Relaxed structures from a DFT study of BC adsorbed on Ir(211)

They can include metastable forms and reference structures, such as a clean host or a free molecule. Learned potentials proposed many of the starting structures, and made any amorphous part.

A slab (BCIr72), relaxed in rev-vdW-DF2 with the first 36 atoms held:
74
Lattice="10.5678 0 0 -2.1136 10.3543 0 0 0 22.5" pbc="T T F"
Ir 9.511 0.863 6
Ir 7.397 2.589 6
Ir 5.284 4.314 6
Ir 3.17 6.04 6
Ir 1.057 7.766 6
Ir -1.057 9.492 6
Ir 3.523 0 6.788
Ir 1.409 1.726 6.788
Ir -0.705 3.451 6.788
Ir 7.75 5.177 6.788
Ir 5.636 6.903 6.788
Ir 3.523 8.629 6.788
Ir 5.988 0.863 7.575
Ir 3.875 2.589 7.575
Ir 1.761 4.314 7.575
Ir -0.352 6.04 7.575
Ir 8.102 7.766 7.575
Ir 5.988 9.492 7.575
Ir 0 0 8.363
Ir 8.454 1.726 8.363
Ir 6.341 3.451 8.363
Ir 4.227 5.177 8.363
Ir 2.114 6.903 8.363
Ir 0 8.629 8.363
Ir 2.466 0.863 9.151
Ir 0.352 2.589 9.151
Ir 8.806 4.314 9.151
Ir 6.693 6.04 9.151
Ir 4.579 7.766 9.151
Ir 2.466 9.492 9.151
Ir 7.045 0 9.938
Ir 4.932 1.726 9.938
Ir 2.818 3.451 9.938
Ir 0.705 5.177 9.938
Ir -1.409 6.903 9.938
Ir 7.045 8.629 9.938
Ir 9.51 0.861 10.696
Ir 7.385 2.567 10.714
Ir 5.274 4.295 10.705
Ir 3.159 6.026 10.717
Ir 1.039 7.752 10.705
Ir -1.076 9.475 10.714
Ir 7.735 5.15 11.449
Ir 1.385 10.335 11.449
Ir 1.388 1.7 11.462
Ir 9.843 3.426 11.462
Ir 5.612 6.883 11.466
Ir 3.509 8.601 11.466
Ir 1.753 4.304 12.239
Ir 6.001 9.507 12.241
Ir 5.988 0.868 12.254
Ir 3.871 2.607 12.265
Ir -0.334 6.04 12.265
Ir 8.107 7.766 12.254
Ir 8.448 1.719 13.142
Ir 6.326 3.451 13.13
Ir 0.002 8.614 13.13
Ir 8.449 10.347 13.142
Ir 4.248 5.157 13.188
Ir 2.089 6.919 13.188
Ir 2.443 0.796 13.769
Ir 0.321 2.55 13.786
Ir 8.746 4.279 13.769
Ir 6.737 6.015 13.786
Ir 2.432 9.529 13.786
Ir 4.611 7.804 13.893
Ir 4.859 1.663 14.503
Ir 2.734 3.345 14.533
Ir 0.617 5.074 14.533
Ir 9.112 6.819 14.503
Ir 7.021 8.563 14.497
Ir 4.872 10.318 14.497
C 3.514 6.461 14.714
B 2.606 5.349 15.112

A slab (BCIr72), relaxed in rev-vdW-DF2 with the first 36 atoms held:
74
Lattice="10.5678 0 0 -2.1136 10.3543 0 0 0 22.5" pbc="T T F"
Ir 9.511 0.863 6
Ir 7.397 2.589 6
Ir 5.284 4.314 6
Ir 3.17 6.04 6
Ir 1.057 7.766 6
Ir -1.057 9.492 6
Ir 3.523 0 6.788
Ir 1.409 1.726 6.788
Ir -0.705 3.451 6.788
Ir 7.75 5.177 6.788
Ir 5.636 6.903 6.788
Ir 3.523 8.629 6.788
Ir 5.988 0.863 7.575
Ir 3.875 2.589 7.575
Ir 1.761 4.314 7.575
Ir -0.352 6.04 7.575
Ir 8.102 7.766 7.575
Ir 5.988 9.492 7.575
Ir 0 0 8.363
Ir 8.454 1.726 8.363
Ir 6.341 3.451 8.363
Ir 4.227 5.177 8.363
Ir 2.114 6.903 8.363
Ir 0 8.629 8.363
Ir 2.466 0.863 9.151
Ir 0.352 2.589 9.151
Ir 8.806 4.314 9.151
Ir 6.693 6.04 9.151
Ir 4.579 7.766 9.151
Ir 2.466 9.492 9.151
Ir 7.045 0 9.938
Ir 4.932 1.726 9.938
Ir 2.818 3.451 9.938
Ir 0.705 5.177 9.938
Ir -1.409 6.903 9.938
Ir 7.045 8.629 9.938
Ir 9.507 0.858 10.701
Ir 7.385 2.565 10.717
Ir 5.278 4.287 10.691
Ir 3.16 6.028 10.708
Ir 1.031 7.755 10.691
Ir -1.078 9.475 10.717
Ir 1.391 1.705 11.459
Ir 9.846 3.429 11.459
Ir 7.731 5.149 11.453
Ir 5.608 6.882 11.477
Ir 3.507 8.597 11.477
Ir 1.385 10.331 11.453
Ir 1.76 4.313 12.238
Ir 6.005 9.512 12.238
Ir 5.993 0.867 12.26
Ir 3.866 2.604 12.276
Ir -0.336 6.035 12.276
Ir 8.105 7.771 12.26
Ir 6.33 3.447 13.123
Ir 4.257 5.159 13.114
Ir 2.089 6.929 13.114
Ir -0.002 8.618 13.123
Ir 10.565 0.001 13.161
Ir 8.455 1.724 13.161
Ir 2.447 0.811 13.766
Ir 0.326 2.557 13.777
Ir 8.759 4.286 13.766
Ir 6.722 6.021 13.789
Ir 2.441 9.516 13.789
Ir 4.573 7.758 13.906
Ir 4.858 1.661 14.506
Ir 9.11 6.818 14.506
Ir 7.001 8.556 14.499
Ir 4.869 10.297 14.499
Ir 2.786 3.398 14.57
Ir 0.658 5.135 14.57
B 3.41 6.334 14.781
C 2.499 5.219 15.271

A slab (BCIr72), relaxed in rev-vdW-DF2 with the first 36 atoms held:
74
Lattice="10.5678 0 0 -2.1136 10.3543 0 0 0 22.5" pbc="T T F"
Ir 9.511 0.863 6
Ir 7.397 2.589 6
Ir 5.284 4.314 6
Ir 3.17 6.04 6
Ir 1.057 7.766 6
Ir -1.057 9.492 6
Ir 3.523 0 6.788
Ir 1.409 1.726 6.788
Ir -0.705 3.451 6.788
Ir 7.75 5.177 6.788
Ir 5.636 6.903 6.788
Ir 3.523 8.629 6.788
Ir 5.988 0.863 7.575
Ir 3.875 2.589 7.575
Ir 1.761 4.314 7.575
Ir -0.352 6.04 7.575
Ir 8.102 7.766 7.575
Ir 5.988 9.492 7.575
Ir 0 0 8.363
Ir 8.454 1.726 8.363
Ir 6.341 3.451 8.363
Ir 4.227 5.177 8.363
Ir 2.114 6.903 8.363
Ir 0 8.629 8.363
Ir 2.466 0.863 9.151
Ir 0.352 2.589 9.151
Ir 8.806 4.314 9.151
Ir 6.693 6.04 9.151
Ir 4.579 7.766 9.151
Ir 2.466 9.492 9.151
Ir 7.045 0 9.938
Ir 4.932 1.726 9.938
Ir 2.818 3.451 9.938
Ir 0.705 5.177 9.938
Ir -1.409 6.903 9.938
Ir 7.045 8.629 9.938
Ir 9.499 0.84 10.718
Ir 7.393 2.562 10.691
Ir 5.275 4.303 10.707
Ir 3.146 6.03 10.691
Ir 1.037 7.75 10.718
Ir -1.061 9.487 10.701
Ir 1.393 1.705 11.459
Ir 9.846 3.425 11.454
Ir 7.723 5.157 11.477
Ir 5.622 6.872 11.477
Ir 3.5 8.606 11.454
Ir 1.392 10.335 11.459
Ir 3.876 2.59 12.238
Ir 8.12 7.788 12.239
Ir 5.981 0.88 12.276
Ir 1.78 4.311 12.277
Ir -0.347 6.047 12.261
Ir 5.995 9.498 12.261
Ir 8.445 1.724 13.124
Ir 6.373 3.435 13.114
Ir 4.205 5.205 13.114
Ir 2.113 6.893 13.124
Ir 0.003 0 13.162
Ir 0 8.632 13.162
Ir 2.442 0.834 13.776
Ir 0.306 2.563 13.766
Ir 8.837 4.298 13.79
Ir 4.558 7.792 13.79
Ir 2.45 9.441 13.766
Ir 6.689 6.035 13.906
Ir 0.658 5.094 14.506
Ir 9.117 6.832 14.501
Ir 6.984 8.573 14.501
Ir 4.859 10.292 14.506
Ir 4.902 1.674 14.571
Ir 2.773 3.411 14.571
B 5.525 4.61 14.781
C 4.615 3.494 15.271
